Relaxed crystal structures

Ti4CoC2 (Cmcm), relaxed in r2SCAN:
{"group": "Cmcm", "cell": {"a": 3.055, "b": 10.223, "c": 11.003}, "sites": [["Ti", "4a", 0, 0, 0], ["Ti", "4c", 0, 0.4372, 0.25], ["Ti", "8f", 0, 0.269, 0.6088], ["Co", "4c", 0, 0.114, 0.25], ["C", "8f", 0, 0.3656, 0.0612]]}

Ta4CoN2 (Cmcm), relaxed in r2SCAN:
{"group": "Cmcm", "cell": {"a": 3.122, "b": 10.569, "c": 10.899}, "sites": [["Ta", "4a", 0, 0, 0], ["Ta", "4c", 0, 0.4256, 0.25], ["Ta", "8f", 0, 0.273, 0.6101], ["Co", "4c", 0, 0.1076, 0.25], ["N", "8f", 0, 0.3671, 0.0659]]}

Ta3CoB3 (Cmcm), relaxed in r2SCAN:
{"group": "Cmcm", "cell": {"a": 3.256, "b": 8.636, "c": 10.978}, "sites": [["Co", "4a", 0, 0, 0], ["Ta", "4c", 0, 0.0015, 0.25], ["Ta", "8f", 0, 0.2922, 0.1036], ["B", "4c", 0, 0.7078, 0.25], ["B", "8f", 0, 0.5879, 0.1043]]}

HfTa2CoB3 (Cmcm), relaxed in r2SCAN:
{"group": "Cmcm", "cell": {"a": 3.319, "b": 8.767, "c": 11.038}, "sites": [["Co", "4a", 0, 0, 0], ["Hf", "4c", 0, 0.0005, 0.25], ["Ta", "8f", 0, 0.2932, 0.1018], ["B", "4c", 0, 0.7082, 0.25], ["B", "8f", 0, 0.5941, 0.1044]]}

Nb2WCoB3 (Cmcm), relaxed in r2SCAN:
{"group": "Cmcm", "cell": {"a": 3.219, "b": 8.581, "c": 10.952}, "sites": [["Co", "4a", 0, 0, 0], ["W", "4c", 0, 0.0022, 0.25], ["Nb", "8f", 0, 0.2921, 0.1055], ["B", "4c", 0, 0.7052, 0.25], ["B", "8f", 0, 0.5856, 0.1063]]}

Nb2ReCoB3 (Cmcm), relaxed in r2SCAN:
{"group": "Cmcm", "cell": {"a": 3.2, "b": 8.544, "c": 10.885}, "sites": [["Co", "4a", 0, 0, 0], ["Re", "4c", 0, 0.0034, 0.25], ["Nb", "8f", 0, 0.2914, 0.1066], ["B", "4c", 0, 0.7053, 0.25], ["B", "8f", 0, 0.5854, 0.1055]]}

Hf4CoC2 (Cmcm), relaxed in r2SCAN:
{"group": "Cmcm", "cell": {"a": 3.276, "b": 10.962, "c": 11.709}, "sites": [["Hf", "4a", 0, 0, 0], ["Hf", "4c", 0, 0.4389, 0.25], ["Hf", "8f", 0, 0.2705, 0.6116], ["Co", "4c", 0, 0.112, 0.25], ["C", "8f", 0, 0.3648, 0.0599]]}

NbW2CoB3 (Cmcm), relaxed in r2SCAN:
{"group": "Cmcm", "cell": {"a": 3.2, "b": 8.514, "c": 10.779}, "sites": [["Co", "4a", 0, 0, 0], ["Nb", "4c", 0, 0, 0.25], ["W", "8f", 0, 0.2894, 0.1035], ["B", "4c", 0, 0.7084, 0.25], ["B", "8f", 0, 0.5871, 0.101]]}

TiW2CoB3 (Cmcm), relaxed in r2SCAN:
{"group": "Cmcm", "cell": {"a": 3.176, "b": 8.419, "c": 10.634}, "sites": [["Co", "4a", 0, 0, 0], ["Ti", "4c", 0, -0.0013, 0.25], ["W", "8f", 0, 0.2902, 0.1038], ["B", "4c", 0, 0.7065, 0.25], ["B", "8f", 0, 0.5853, 0.1043]]}

ScRe2CoB3 (Cmcm), relaxed in r2SCAN:
{"group": "Cmcm", "cell": {"a": 3.165, "b": 8.702, "c": 10.568}, "sites": [["Co", "4a", 0, 0, 0], ["Sc", "4c", 0, -0.0055, 0.25], ["Re", "8f", 0, 0.2862, 0.1057], ["B", "4c", 0, 0.7062, 0.25], ["B", "8f", 0, 0.5985, 0.098]]}

ScW2CoB3 (Cmcm), relaxed in r2SCAN:
{"group": "Cmcm", "cell": {"a": 3.228, "b": 8.671, "c": 10.683}, "sites": [["Co", "4a", 0, 0, 0], ["Sc", "4c", 0, -0.0048, 0.25], ["W", "8f", 0, 0.2877, 0.1017], ["B", "4c", 0, 0.7058, 0.25], ["B", "8f", 0, 0.5929, 0.1002]]}
